Relaxed point defects in Si2P3H (Cc)

Each is one defect in a periodic cell, named by the atoms that it adds and removes. Nearby atoms may have rearranged, and its site needn't be the most stable one. Unless it was free, the lattice is the bulk crystal's, which may come from another functional.

Si in place of one H atom (H7P24Si17, charge -1), loosely relaxed in r2SCAN:
48
Lattice="3.6857 -6.4113 -5.9167 3.6857 6.4113 -5.9167 7.5026 0 5.9982" pbc="T T T"
P 7.181 0.561 -9.623
Si 9.202 -0.433 -9.046
H 5.74 -0.708 -7.937
P 9.273 -0.52 -6.75
P 13.044 -0.518 -6.576
P 7.382 2.691 -6.638
P 5.49 -0.572 -6.55
Si 7.395 0.482 -6.005
Si 5.567 -2.768 -5.876
Si 11.13 0.511 -5.915
Si 5.453 3.662 -5.936
Si 4.867 -5.249 -5.341
H 9.399 -2.486 -4.915
H 3.812 0.566 -4.942
P 7.421 0.535 -3.748
P 5.502 3.754 -3.683
P 5.523 -2.69 -3.631
P 11.194 0.47 -3.644
P 9.199 -2.684 -3.525
P 3.61 0.506 -3.543
P 9.246 3.713 -3.538
Si 3.59 -3.732 -2.989
Si 11.13 -3.723 -3.034
Si 5.561 -0.495 -3.019
Si 9.266 -0.525 -2.963
Si 3.65 2.666 -3.007
Si 11.152 2.666 -2.99
H 7.612 -3.937 -1.995
H 1.62 -0.516 -2.028
H 7.561 2.564 -1.954
P 5.671 -0.554 -0.759
P 3.786 2.687 -0.762
P 11.137 -3.688 -0.743
P 9.335 -0.507 -0.683
P 11.158 2.596 -0.717
P 7.322 -3.755 -0.619
P 1.899 -0.553 -0.631
P 7.372 2.728 -0.562
Si 9.208 -2.678 -0.056
Si 3.817 0.528 -0.072
Si 7.48 0.567 0.018
Si 9.32 3.711 -0.033
H 5.843 -2.504 1.003
P 9.265 -2.612 2.221
P 3.779 0.474 2.156
P 9.315 3.762 2.236
P 7.57 0.504 2.277
Si 5.666 -0.555 2.985

Si in place of one H atom (H7P24Si17, charge -3), loosely relaxed in r2SCAN:
48
Lattice="3.6857 -6.4113 -5.9167 3.6857 6.4113 -5.9167 7.5026 0 5.9982" pbc="T T T"
P 7.333 0.603 -9.754
Si 9.293 -0.427 -9.147
H 5.794 -0.68 -7.963
P 9.312 -0.549 -6.825
P 7.668 -3.518 -6.678
P 7.39 2.668 -6.685
P 5.544 -0.579 -6.568
Si 7.465 0.472 -6.062
Si 5.36 3.543 -6.074
Si 5.648 -2.773 -5.933
Si 11.133 0.469 -5.923
Si 4.999 -5.233 -5.52
H 3.847 0.676 -4.909
H 9.319 -2.575 -4.818
P 7.464 0.553 -3.782
P 5.54 3.768 -3.81
P 5.571 -2.618 -3.67
P 11.151 0.441 -3.648
P 3.663 0.562 -3.507
P 9.161 3.718 -3.497
P 9.154 -2.712 -3.414
Si 11.093 -3.773 -2.959
Si 3.647 -3.71 -3.047
Si 5.607 -0.45 -3.007
Si 11.069 2.626 -2.996
Si 3.735 2.738 -2.977
Si 9.25 -0.543 -2.92
H 1.782 -0.573 -1.987
H 7.385 -3.927 -1.94
H 7.381 2.669 -1.858
P 11.06 -3.714 -0.705
P 5.673 -0.452 -0.743
P 10.992 2.427 -0.746
P 2.042 -0.689 -0.594
P 9.314 -0.54 -0.645
P 9.396 5.875 -0.629
P 7.187 -3.794 -0.543
P 7.288 2.771 -0.445
Si 9.126 -2.754 -0.083
Si 3.822 0.706 -0.103
Si 9.285 3.673 -0.001
Si 7.498 0.596 0.055
H 5.687 -2.522 1.028
P 3.845 0.576 2.139
P 9.228 -2.687 2.205
P 7.562 0.466 2.316
P 9.303 3.686 2.266
Si 5.648 -0.546 3.018

Si in place of one H atom (H7P24Si17, charge +2, atomic moments summing to 0.3 μB), loosely relaxed in r2SCAN:
48
Lattice="3.6857 -6.4113 -5.9167 3.6857 6.4113 -5.9167 7.5026 0 5.9982" pbc="T T T"
P 7.259 0.529 -9.609
Si 9.221 -0.477 -9
H 5.789 -0.754 -7.927
P 9.204 -0.518 -6.725
P 7.434 -3.678 -6.616
P 5.42 -0.528 -6.576
P 12.899 -0.476 -6.622
P 7.379 2.695 -6.642
Si 7.346 0.495 -5.965
Si 5.583 -2.653 -5.866
Si 10.991 0.617 -5.9
Si 5.489 3.704 -5.917
H 9.574 -2.482 -4.951
H 3.878 0.637 -4.929
P 7.437 -5.825 -3.701
P 7.434 0.531 -3.706
P 11.164 0.523 -3.65
P 5.561 3.731 -3.658
P 5.557 -2.711 -3.612
P 9.246 -2.695 -3.588
P 13.041 -2.644 -3.633
P 9.22 3.732 -3.562
P 3.64 0.494 -3.537
Si 3.625 -3.735 -3.007
Si 11.167 -3.728 -3.035
Si 5.581 -0.503 -2.973
Si 9.283 -0.545 -2.952
Si 3.683 2.661 -2.973
Si 11.139 2.707 -2.977
H 7.744 -3.899 -2.004
H 1.852 -0.465 -2.01
H 7.795 2.477 -1.973
P 7.361 -3.675 -0.659
P 11.176 -3.735 -0.703
P 5.682 -0.53 -0.708
P 9.428 -0.52 -0.676
P 11.175 2.669 -0.703
P 1.946 -0.493 -0.593
P 7.432 2.696 -0.62
Si 9.244 -2.69 0.028
Si 7.546 0.544 0.029
Si 3.872 0.587 -0.029
Si 9.341 3.69 0.034
Si 11.133 -5.906 0.095
H 5.831 -2.506 0.978
P 9.305 -2.615 2.277
P 7.556 0.495 2.314
Si 5.611 -0.515 2.898

Si in place of one H atom (H7P24Si17, charge -2, atomic moments summing to 0.3 μB), loosely relaxed in r2SCAN:
48
Lattice="3.6857 -6.4113 -5.9167 3.6857 6.4113 -5.9167 7.5026 0 5.9982" pbc="T T T"
P 7.428 0.621 -9.758
Si 9.294 -0.475 -9.055
H 5.878 -0.68 -7.976
P 9.285 -0.592 -6.755
P 7.488 2.684 -6.691
P 5.574 -0.553 -6.596
P 13.005 -0.542 -6.554
Si 5.467 3.559 -6.078
Si 7.462 0.502 -6.025
Si 5.733 -2.735 -5.929
Si 11.084 0.486 -5.903
Si 4.913 -5.137 -5.637
H 3.929 0.669 -4.939
H 9.302 3.833 -4.878
H 9.252 -2.633 -4.83
P 5.596 3.741 -3.807
P 5.644 -2.603 -3.67
P 7.456 0.575 -3.743
P 11.119 0.445 -3.628
P 3.679 0.557 -3.549
P 9.129 3.676 -3.484
P 9.122 -2.732 -3.425
Si 11.085 -3.77 -3.003
Si 3.728 -3.69 -3.043
Si 5.604 -0.456 -2.986
Si 11.073 2.636 -2.994
Si 3.754 2.73 -3.016
Si 9.217 -0.565 -2.916
H 1.758 -0.51 -2.001
H 7.399 -3.879 -1.916
H 7.403 2.609 -1.875
P 11.112 -3.6 -0.753
P 4.028 2.862 -0.802
P 5.594 -0.501 -0.726
P 11.058 2.506 -0.748
P 1.992 -0.647 -0.614
P 9.247 -0.569 -0.636
P 7.184 -3.773 -0.523
P 7.307 2.719 -0.469
Si 3.765 0.7 -0.077
Si 9.131 -2.764 -0.029
Si 9.288 3.664 -0.014
Si 7.411 0.544 0.057
P 9.269 -2.71 2.237
P 3.808 0.595 2.18
P 9.307 3.684 2.245
P 7.469 0.454 2.324
Si 5.567 -0.579 3.008

P in place of one Si atom (H8P25Si15, charge -1), loosely relaxed in r2SCAN:
48
Lattice="3.6857 -6.4113 -5.9167 3.6857 6.4113 -5.9167 7.5026 0 5.9982" pbc="T T T"
P 7.284 0.526 -9.524
Si 9.207 -0.5 -8.944
H 5.705 -0.678 -7.934
P 9.247 -0.515 -6.689
P 12.997 -0.461 -6.673
P 7.331 -3.76 -6.638
P 7.367 2.671 -6.609
P 5.452 -0.52 -6.549
Si 5.475 -2.675 -5.954
Si 11.105 0.58 -5.971
Si 7.374 0.474 -5.946
Si 5.48 3.722 -5.925
H 3.853 -5.691 -4.986
H 9.518 -2.419 -4.98
H 3.855 0.764 -5.007
P 5.503 -2.673 -3.684
P 7.382 0.488 -3.68
P 11.156 0.552 -3.69
P 9.252 -2.654 -3.609
P 3.565 0.54 -3.642
P 5.529 3.71 -3.647
P 9.239 3.754 -3.583
Si 3.647 -3.738 -2.972
Si 11.176 -3.663 -3.043
Si 5.441 -0.509 -2.992
Si 3.625 2.674 -2.989
Si 11.162 2.734 -3.022
Si 9.304 -0.524 -2.933
H 7.698 -3.862 -2.035
H 1.929 -0.8 -2.02
H 7.756 2.338 -1.94
P 11.182 -3.761 -0.77
P 5.359 -0.613 -0.796
P 11.168 2.647 -0.751
P 7.401 -3.677 -0.663
P 1.584 -0.571 -0.663
P 9.575 -0.494 -0.674
P 7.474 2.573 -0.571
Si 9.347 -2.685 -0.07
Si 3.555 0.437 -0.146
Si 9.342 3.739 -0.064
P 7.569 0.472 0.009
H 5.808 -2.531 0.942
P 3.68 0.526 2.121
P 9.347 -2.654 2.203
P 7.541 0.569 2.241
P 9.349 3.809 2.204
Si 5.584 -0.482 2.868

P in place of one H atom (H7P25Si16, charge +2), relaxed in r2SCAN:
48
Lattice="3.6857 -6.4113 -5.9167 3.6857 6.4113 -5.9167 7.5026 0 5.9982" pbc="T T T"
P 7.187 0.514 -9.742
Si 9.174 -0.491 -9.122
H 5.751 -0.846 -7.97
P 9.156 -0.592 -6.814
P 7.327 2.54 -6.711
P 7.412 -3.725 -6.635
P 5.368 -0.612 -6.624
P 12.734 -0.417 -6.571
Si 7.301 0.369 -6.012
Si 5.541 -2.74 -5.876
Si 10.834 0.655 -5.914
Si 5.547 3.658 -5.933
H 9.56 -2.457 -4.934
H 3.994 0.652 -4.944
P 7.427 -5.817 -3.696
P 7.391 0.505 -3.748
P 11.08 0.546 -3.664
P 5.564 3.693 -3.675
P 5.509 -2.753 -3.618
P 9.214 -2.685 -3.578
P 13.021 -2.677 -3.608
P 3.642 0.47 -3.582
P 9.152 3.743 -3.538
Si 3.557 -3.767 -3.074
Si 11.126 -3.744 -3.024
Si 5.569 -0.536 -2.975
Si 3.681 2.631 -2.99
Si 11.08 2.732 -2.971
Si 9.233 -0.535 -2.938
H 7.661 -3.861 -2.002
H 7.774 2.487 -1.959
H 1.948 -0.504 -1.927
P 11.063 -3.743 -0.692
P 7.268 -3.629 -0.66
P 5.761 -0.543 -0.707
P 9.434 -0.493 -0.662
P 11.152 2.735 -0.705
P 7.422 2.716 -0.605
P 2.157 -0.59 -0.535
P 11.025 -5.904 -0.034
Si 9.167 -2.665 0.039
Si 3.955 0.54 -0.016
Si 7.568 0.564 0.053
Si 9.314 3.734 0.063
H 5.756 -2.434 1.007
P 9.243 -2.589 2.284
P 7.521 0.481 2.353
Si 5.553 -0.507 2.95

P in place of one H atom (H7P25Si16, charge +4), relaxed in r2SCAN:
48
Lattice="3.6857 -6.4113 -5.9167 3.6857 6.4113 -5.9167 7.5026 0 5.9982" pbc="T T T"
P 7.304 0.52 -9.626
Si 9.267 -0.538 -9.013
H 5.829 -0.783 -7.962
P 9.256 -0.556 -6.734
P 7.361 2.686 -6.691
P 7.459 -3.649 -6.638
P 5.444 -0.52 -6.622
P 12.946 -0.529 -6.615
Si 7.376 0.484 -5.97
Si 5.615 -2.635 -5.866
Si 11.008 0.636 -5.87
Si 5.429 3.637 -5.948
H 9.559 -2.532 -4.935
H 3.763 0.563 -4.936
P 7.424 -5.803 -3.682
P 7.42 0.552 -3.71
P 5.577 3.684 -3.692
P 5.571 -2.719 -3.619
P 9.197 -2.735 -3.578
P 13.025 -2.667 -3.616
P 11.135 0.487 -3.627
P 3.611 0.466 -3.53
P 9.168 3.693 -3.547
Si 11.135 -3.753 -3.053
Si 3.612 -3.702 -3.052
Si 9.233 -0.575 -2.966
Si 5.565 -0.506 -3.009
Si 3.681 2.637 -2.994
Si 11.097 2.669 -2.972
H 1.618 -0.394 -2.066
H 7.696 -3.885 -1.994
H 7.785 2.47 -1.98
P 11.166 -3.687 -0.709
P 5.558 -0.56 -0.735
P 1.818 -0.521 -0.663
P 9.327 -0.524 -0.689
P 11.136 2.573 -0.705
P 7.312 -3.667 -0.645
P 7.382 2.709 -0.64
Si 7.429 0.539 0.002
Si 3.787 0.641 -0.023
P 11.156 -5.821 0.115
Si 9.177 -2.674 0.056
Si 9.33 3.611 0.065
H 5.762 -2.519 0.99
P 9.258 -2.62 2.298
P 7.516 0.473 2.284
Si 5.595 -0.546 2.875

P in place of one H atom (H7P25Si16, charge -2), loosely relaxed in r2SCAN:
48
Lattice="3.6857 -6.4113 -5.9167 3.6857 6.4113 -5.9167 7.5026 0 5.9982" pbc="T T T"
P 7.146 0.534 -9.731
Si 9.174 -0.466 -9.249
H 5.807 -0.588 -7.945
P 9.2 -0.543 -6.878
P 7.509 2.725 -6.789
P 5.578 -0.473 -6.55
Si 5.605 3.725 -6.055
Si 5.794 -2.627 -6.001
Si 7.47 0.565 -6.05
Si 10.947 0.513 -5.911
H 9.364 -2.5 -4.868
H 3.909 0.509 -4.915
H 9.308 3.789 -4.85
P 7.457 0.546 -3.759
P 5.672 3.699 -3.778
P 5.657 -2.733 -3.747
P 11.107 0.494 -3.645
P 9.161 -2.676 -3.477
P 3.702 0.45 -3.515
P 9.141 3.664 -3.449
Si 3.673 -3.746 -3.168
Si 3.814 2.629 -3.051
Si 11.151 -3.647 -2.971
Si 5.648 -0.567 -3.025
Si 11.127 2.689 -2.999
Si 9.233 -0.524 -2.886
H 7.391 -3.817 -1.949
H 7.481 2.423 -1.883
H 1.712 -0.304 -1.802
P 11.3 -3.34 -0.771
P 3.97 2.672 -0.783
P 5.691 -0.659 -0.743
P 11.225 2.649 -0.747
P 9.296 -0.537 -0.606
P 9.063 5.664 -0.615
P 7.243 -3.746 -0.544
P 7.283 2.605 -0.492
P 1.892 -0.444 -0.405
Si 3.891 0.497 -0.089
Si 9.227 -2.764 -0.038
Si 9.282 3.488 0.002
P 10.578 -5.639 0.061
Si 7.428 0.468 0.114
P 9.286 -2.631 2.224
P 3.799 0.536 2.174
P 9.394 3.668 2.233
P 7.462 0.521 2.415
Si 5.568 -0.584 3.016

P in place of one H atom (H7P25Si16, charge +3, atomic moments summing to 0.5 μB), loosely relaxed in r2SCAN:
48
Lattice="3.6857 -6.4113 -5.9167 3.6857 6.4113 -5.9167 7.5026 0 5.9982" pbc="T T T"
P 7.299 0.543 -9.694
Si 9.224 -0.503 -9.01
H 5.8 -0.738 -7.964
P 9.172 -0.56 -6.729
P 7.359 2.684 -6.683
P 7.446 -3.651 -6.638
P 12.75 -0.573 -6.631
P 5.406 -0.498 -6.621
Si 7.328 0.492 -5.982
Si 5.599 -2.618 -5.88
Si 10.929 0.609 -5.89
Si 5.464 3.67 -5.939
H 9.57 -2.495 -4.935
H 3.874 0.607 -4.95
P 7.406 -5.801 -3.697
P 7.408 0.537 -3.719
P 5.563 3.712 -3.681
P 5.555 -2.716 -3.627
P 9.213 -2.717 -3.579
P 13.008 -2.674 -3.62
P 3.626 0.483 -3.557
P 11.109 0.503 -3.641
P 9.153 3.688 -3.577
Si 11.133 -3.76 -3.017
Si 3.608 -3.718 -3.046
Si 5.566 -0.508 -2.988
Si 3.674 2.647 -2.994
Si 11.083 2.69 -2.976
Si 9.231 -0.563 -2.947
H 7.71 -3.914 -2.003
H 1.809 -0.425 -2.032
H 7.772 2.42 -1.965
P 7.318 -3.682 -0.663
P 11.187 -3.689 -0.681
P 5.627 -0.575 -0.716
P 9.356 -0.536 -0.667
P 11.13 2.66 -0.705
P 1.999 -0.527 -0.628
P 7.378 2.656 -0.622
P 11.2 -5.866 0.028
Si 9.195 -2.703 0.045
Si 7.469 0.508 0.048
Si 3.867 0.625 -0.026
Si 9.278 3.643 0.053
H 5.774 -2.52 0.97
P 9.258 -2.627 2.286
P 7.47 0.455 2.342
Si 5.523 -0.566 2.911

P in place of one H atom (H7P25Si16, charge +1, atomic moments summing to 0.4 μB), loosely relaxed in r2SCAN:
48
Lattice="3.6857 -6.4113 -5.9167 3.6857 6.4113 -5.9167 7.5026 0 5.9982" pbc="T T T"
P 7.194 0.433 -9.706
Si 9.169 -0.499 -9.07
H 5.702 -0.698 -7.952
P 9.128 -0.545 -6.77
P 7.347 2.633 -6.711
P 7.422 -3.663 -6.636
P 5.357 -0.521 -6.585
P 12.682 -0.53 -6.573
Si 7.288 0.464 -6.012
Si 5.526 -2.661 -5.919
Si 10.857 0.623 -5.924
Si 5.527 3.711 -5.943
H 9.595 -2.413 -4.962
H 3.922 0.59 -4.924
P 7.413 -5.818 -3.698
P 5.516 -2.746 -3.658
P 7.387 0.511 -3.742
P 11.081 0.551 -3.675
P 5.574 3.695 -3.679
P 9.244 -2.671 -3.614
P 9.171 3.749 -3.559
P 3.628 0.47 -3.54
Si 3.582 -3.8 -3.086
Si 11.148 -3.705 -2.991
Si 5.566 -0.545 -2.976
Si 3.684 2.642 -2.988
Si 11.097 2.737 -2.995
Si 9.237 -0.532 -2.942
H 7.68 -3.902 -2.024
H 7.785 2.372 -1.953
H 1.886 -0.378 -1.903
P 7.34 -3.66 -0.672
P 11.161 -3.698 -0.718
P 5.712 -0.569 -0.704
P 9.403 -0.522 -0.664
P 11.156 2.744 -0.723
P 7.409 2.633 -0.612
P 2.099 -0.498 -0.506
P 11.091 -6.222 0.047
Si 9.256 -2.702 -0.002
Si 3.951 0.595 -0.02
Si 9.275 3.683 0.035
Si 7.532 0.505 0.07
H 5.762 -2.433 0.984
P 9.281 -2.618 2.251
P 9.348 3.743 2.279
P 7.484 0.498 2.37
Si 5.53 -0.514 2.974

P in place of one H atom (H7P25Si16, charge -1, atomic moments summing to 0.3 μB), loosely relaxed in r2SCAN:
48
Lattice="3.6857 -6.4113 -5.9167 3.6857 6.4113 -5.9167 7.5026 0 5.9982" pbc="T T T"
P 7.124 0.525 -9.711
Si 9.162 -0.463 -9.22
H 5.772 -0.553 -7.931
P 9.18 -0.513 -6.866
P 7.441 2.745 -6.741
P 5.523 -0.437 -6.536
Si 5.722 -2.582 -5.956
Si 7.435 0.576 -6.032
Si 5.546 3.746 -6.003
Si 10.965 0.516 -5.94
H 9.444 -2.464 -4.916
H 3.883 0.521 -4.892
H 9.392 3.805 -4.907
P 7.446 0.524 -3.75
P 5.598 -2.735 -3.706
P 11.13 0.495 -3.678
P 5.611 3.697 -3.732
P 9.214 -2.68 -3.534
P 3.672 0.451 -3.489
P 9.184 3.662 -3.513
Si 3.628 -3.757 -3.116
Si 11.17 -3.676 -2.983
Si 5.623 -0.563 -2.996
Si 3.754 2.63 -3.009
Si 11.147 2.681 -3.012
Si 9.261 -0.529 -2.923
H 7.509 -3.84 -1.999
H 7.575 2.348 -1.916
H 1.684 -0.295 -1.789
P 11.308 -3.425 -0.759
P 5.674 -0.649 -0.723
P 11.224 2.615 -0.748
P 3.875 2.702 -0.746
P 9.049 5.636 -0.663
P 7.359 -3.742 -0.595
P 9.339 -0.524 -0.639
P 7.333 2.579 -0.536
P 1.861 -0.426 -0.383
Si 3.869 0.508 -0.073
Si 9.285 -2.723 -0.019
Si 9.296 3.48 -0.002
P 10.59 -5.696 0.079
Si 7.453 0.453 0.094
P 9.296 -2.604 2.24
P 3.786 0.543 2.178
P 9.385 3.695 2.23
P 7.475 0.502 2.395
Si 5.563 -0.592 2.976

H in place of one Si atom (H9P24Si15, charge +1), loosely relaxed in r2SCAN:
48
Lattice="3.6857 -6.4113 -5.9167 3.6857 6.4113 -5.9167 7.5026 0 5.9982" pbc="T T T"
P 7.341 0.494 -9.602
Si 9.281 -0.525 -9.034
H 5.657 -0.93 -8.087
P 9.24 -0.641 -6.76
P 5.419 -0.597 -6.729
P 7.478 2.641 -6.704
P 12.865 -0.598 -6.465
Si 7.336 0.435 -6.208
Si 5.625 -2.695 -5.956
Si 5.622 3.73 -5.986
Si 10.968 0.439 -5.81
H 3.834 0.734 -5.106
H 3.989 -5.718 -5.046
H 9.377 -2.269 -4.834
P 7.219 0.638 -3.999
P 5.61 -2.713 -3.71
P 3.52 0.481 -3.748
P 5.564 3.684 -3.726
P 9.265 3.85 -3.66
P 9.116 -2.506 -3.455
P 10.979 0.549 -3.524
Si 5.479 -0.508 -3.213
Si 3.654 2.615 -3.054
Si 3.733 -3.774 -3.033
Si 11.061 -3.597 -2.995
Si 8.94 -0.276 -2.955
Si 11.106 2.759 -2.974
H 2.234 -0.675 -2.063
H 7.488 2.722 -2.052
H 7.862 -4.164 -1.959
P 5.896 -0.599 -0.999
P 11.258 -3.667 -0.759
P 8.071 0.157 -0.804
P 3.815 2.676 -0.785
P 7.418 -3.83 -0.653
P 2.086 -0.517 -0.666
P 7.573 2.328 -0.694
P 11.249 2.709 -0.737
Si 4.032 0.483 -0.119
Si 9.326 3.601 -0.034
Si 9.377 -3.269 0.162
H 6.062 -2.16 0.984
H 7.338 0.44 1.276
P 3.791 0.558 2.149
P 9.354 -2.701 2.246
P 9.321 3.725 2.21
P 7.442 0.575 2.678
Si 5.526 -0.492 3.119

H in place of one Si atom (H9P24Si15, charge -1), loosely relaxed in r2SCAN:
48
Lattice="3.6857 -6.4113 -5.9167 3.6857 6.4113 -5.9167 7.5026 0 5.9982" pbc="T T T"
P 7.154 0.52 -9.541
Si 9.047 -0.57 -8.902
H 5.635 -0.625 -7.928
P 12.83 -0.505 -6.751
P 9.166 -0.559 -6.661
P 7.273 -3.635 -6.631
P 5.323 -0.416 -6.56
P 7.352 2.68 -6.631
Si 5.473 -2.597 -6.01
Si 7.297 0.489 -5.99
Si 10.989 0.563 -5.956
Si 5.526 3.763 -5.836
H 3.85 -5.68 -4.972
H 9.481 -2.483 -4.981
H 3.823 0.656 -4.882
P 5.477 -2.702 -3.705
P 7.344 0.522 -3.734
P 11.07 0.522 -3.678
P 9.149 -2.698 -3.621
P 9.176 3.639 -3.642
P 5.39 3.65 -3.59
P 3.532 0.486 -3.501
Si 3.586 -3.74 -2.995
Si 11.057 -3.722 -3.001
Si 5.5 -0.529 -3.007
Si 9.193 -0.549 -2.975
Si 11.116 2.714 -2.984
Si 3.5 2.663 -2.897
H 7.751 -4.037 -2.061
H 7.642 2.429 -2.03
H 3.247 -0.493 -1.055
P 7.346 -3.725 -0.739
P 11.143 -3.745 -0.737
P 5.629 -0.483 -0.736
P 9.353 -0.546 -0.698
H 4.911 0.774 -0.666
P 7.385 2.642 -0.655
P 11.171 2.778 -0.718
P 2.268 -0.414 -0.054
Si 9.245 3.736 -0.076
Si 9.271 -2.739 -0.049
Si 7.5 0.51 0.005
H 5.852 -2.639 0.91
P 3.394 0.282 1.768
P 9.269 -2.63 2.231
P 9.222 3.73 2.193
P 7.314 0.476 2.281
Si 5.344 -0.599 2.768

H in place of one Si atom (H9P24Si15, charge -3), loosely relaxed in r2SCAN:
48
Lattice="3.6857 -6.4113 -5.9167 3.6857 6.4113 -5.9167 7.5026 0 5.9982" pbc="T T T"
P 7.461 0.565 -9.547
Si 9.384 -0.463 -8.898
H 5.859 -0.571 -7.942
P 7.292 -3.691 -6.601
P 9.269 -0.551 -6.624
P 5.462 -0.362 -6.599
P 7.396 2.725 -6.634
P 13.004 -0.507 -6.538
Si 5.55 -2.543 -6.026
Si 7.422 0.532 -5.961
Si 5.488 3.757 -5.919
Si 11.095 0.524 -5.846
H 4.212 -5.601 -4.955
H 9.333 -2.555 -4.913
H 3.974 0.798 -4.929
P 5.541 -2.579 -3.724
P 7.44 0.56 -3.704
P 5.486 3.75 -3.651
P 11.148 0.513 -3.583
P 3.675 0.594 -3.559
P 9.248 3.771 -3.565
P 9.198 -2.685 -3.51
Si 3.717 -3.7 -3.007
Si 11.139 -3.716 -3
Si 11.143 2.714 -2.983
Si 9.248 -0.53 -2.914
Si 5.584 -0.429 -2.907
Si 3.619 2.739 -2.872
H 1.822 -0.943 -2.086
H 7.611 -4.132 -1.995
H 7.607 2.507 -1.965
P 11.198 -3.674 -0.74
P 1.828 -0.55 -0.727
P 5.494 -0.365 -0.722
P 11.166 2.674 -0.716
P 7.358 -3.779 -0.643
P 9.311 -0.509 -0.64
H 3.262 -0.433 -0.647
P 7.401 2.668 -0.575
Si 9.281 -2.724 -0.083
Si 7.358 0.487 0.004
Si 9.301 3.717 -0.023
H 5.875 -2.333 1
P 3.771 0.454 2.06
P 9.332 -2.723 2.183
P 9.302 3.75 2.226
P 7.422 0.504 2.301
Si 5.483 -0.491 3.016

H in place of one Si atom (H9P24Si15, charge -2, atomic moments summing to 0.5 μB), loosely relaxed in r2SCAN:
48
Lattice="3.6857 -6.4113 -5.9167 3.6857 6.4113 -5.9167 7.5026 0 5.9982" pbc="T T T"
P 7.441 0.56 -9.537
Si 9.372 -0.455 -8.903
H 5.869 -0.615 -7.937
P 7.421 -3.619 -6.621
P 9.268 -0.551 -6.628
P 5.504 -0.429 -6.58
P 7.391 2.737 -6.627
P 13.004 -0.512 -6.545
Si 5.548 -2.613 -5.982
Si 7.434 0.538 -5.957
Si 5.47 3.75 -5.924
Si 11.105 0.514 -5.846
H 4.166 -5.608 -4.953
H 9.405 -2.536 -4.911
H 3.911 0.781 -4.936
P 5.552 -2.593 -3.685
P 7.44 0.573 -3.704
P 5.516 3.754 -3.653
P 11.151 0.518 -3.581
P 3.647 0.582 -3.558
P 9.246 3.785 -3.569
P 9.21 -2.681 -3.517
Si 3.704 -3.706 -2.994
Si 11.145 -3.714 -2.993
Si 11.14 2.72 -2.983
Si 9.247 -0.525 -2.92
Si 5.579 -0.413 -2.93
Si 3.64 2.743 -2.923
H 1.752 -0.935 -2.085
H 7.646 -4.103 -1.998
H 7.64 2.495 -1.97
P 11.201 -3.708 -0.733
P 1.785 -0.551 -0.723
H 3.219 -0.451 -0.672
P 5.442 -0.295 -0.722
P 11.162 2.646 -0.713
P 7.381 -3.771 -0.643
P 9.286 -0.517 -0.646
P 7.396 2.68 -0.588
Si 9.298 -2.726 -0.061
Si 7.36 0.507 0.018
Si 9.303 3.709 -0.019
H 5.867 -2.35 0.991
P 3.76 0.458 2.033
P 9.333 -2.705 2.198
P 9.304 3.763 2.231
P 7.428 0.505 2.306
Si 5.479 -0.472 3.011

H in place of one P atom (H9P23Si16, charge +2), loosely relaxed in r2SCAN:
48
Lattice="3.6857 -6.4113 -5.9167 3.6857 6.4113 -5.9167 7.5026 0 5.9982" pbc="T T T"
H 7.514 1.248 -9.427
Si 9.518 -0.772 -8.852
H 5.793 -0.71 -8.007
P 9.27 -0.57 -6.669
P 5.443 -0.481 -6.65
P 7.42 2.673 -6.687
P 7.37 -3.658 -6.623
P 12.998 -0.51 -6.527
Si 5.453 -2.622 -5.952
Si 7.359 0.478 -6.021
Si 5.46 3.578 -6.007
Si 11.099 0.565 -5.895
H 9.603 -2.431 -4.949
H 3.63 0.523 -4.914
P 7.358 0.58 -3.753
P 7.431 -5.853 -3.686
P 5.533 -2.696 -3.689
P 12.988 -2.63 -3.653
P 5.438 3.628 -3.726
P 9.193 -2.669 -3.612
P 11.099 0.51 -3.627
P 9.218 3.763 -3.588
P 3.536 0.433 -3.502
Si 3.627 -3.742 -3.051
Si 5.524 -0.511 -3.036
Si 9.197 -0.519 -2.951
Si 3.552 2.597 -2.962
Si 11.112 2.696 -2.981
Si 11.107 -3.65 -2.937
H 7.739 -3.908 -1.987
H 7.752 2.432 -1.991
H 1.394 -0.282 -1.829
P 5.58 -0.561 -0.762
P 11.144 -3.768 -0.668
P 9.28 -0.51 -0.676
P 11.09 2.6 -0.71
P 7.361 2.677 -0.65
P 7.364 -3.706 -0.636
P 1.904 -0.586 -0.54
Si 9.274 -2.697 0.009
Si 7.41 0.544 0.026
Si 3.812 0.595 -0.047
Si 9.259 3.7 0.004
H 0.885 -0.044 0.304
H 5.874 -2.389 0.978
P 9.297 -2.635 2.282
P 7.456 0.573 2.312
Si 5.618 -0.525 3.033

H in place of one P atom (H9P23Si16, charge -2), loosely relaxed in r2SCAN:
48
Lattice="3.6857 -6.4113 -5.9167 3.6857 6.4113 -5.9167 7.5026 0 5.9982" pbc="T T T"
P 7.334 0.494 -9.455
Si 9.423 -0.35 -8.93
H 5.855 -0.696 -7.914
P 7.363 -3.651 -6.691
P 9.231 -0.548 -6.651
P 5.485 -0.486 -6.562
P 7.372 2.698 -6.605
P 12.988 -0.522 -6.543
Si 5.477 -2.634 -5.941
Si 7.416 0.503 -5.932
Si 5.501 3.78 -5.896
Si 11.08 0.457 -5.826
H 3.953 0.7 -4.974
H 3.93 -5.683 -4.908
H 9.516 -2.438 -4.93
P 5.522 -2.689 -3.662
P 13 -2.638 -3.664
P 7.408 0.547 -3.67
P 9.215 -2.712 -3.573
P 3.642 0.521 -3.605
P 11.107 0.488 -3.554
P 5.517 3.8 -3.645
P 9.245 3.832 -3.491
Si 3.629 -3.78 -2.968
Si 11.162 -3.732 -3.002
Si 5.552 -0.491 -2.986
Si 3.666 2.707 -3.033
Si 11.106 2.715 -2.953
Si 9.22 -0.569 -2.912
H 2.025 -0.876 -2.088
H 7.784 -4.205 -1.972
H 7.69 2.475 -1.969
P 7.379 -3.838 -0.662
P 11.166 -3.73 -0.725
P 1.767 -0.526 -0.743
P 5.537 -0.484 -0.731
P 11.177 2.695 -0.685
P 9.248 -0.559 -0.643
P 7.417 2.678 -0.596
Si 3.65 0.591 -0.194
Si 9.266 -2.76 -0.028
Si 9.314 3.742 -0.007
Si 7.406 0.55 0.086
H 5.81 -2.491 1.031
H 3.538 0.65 1.287
P 9.306 -2.71 2.231
P 7.53 0.494 2.339
Si 5.421 -0.376 2.979
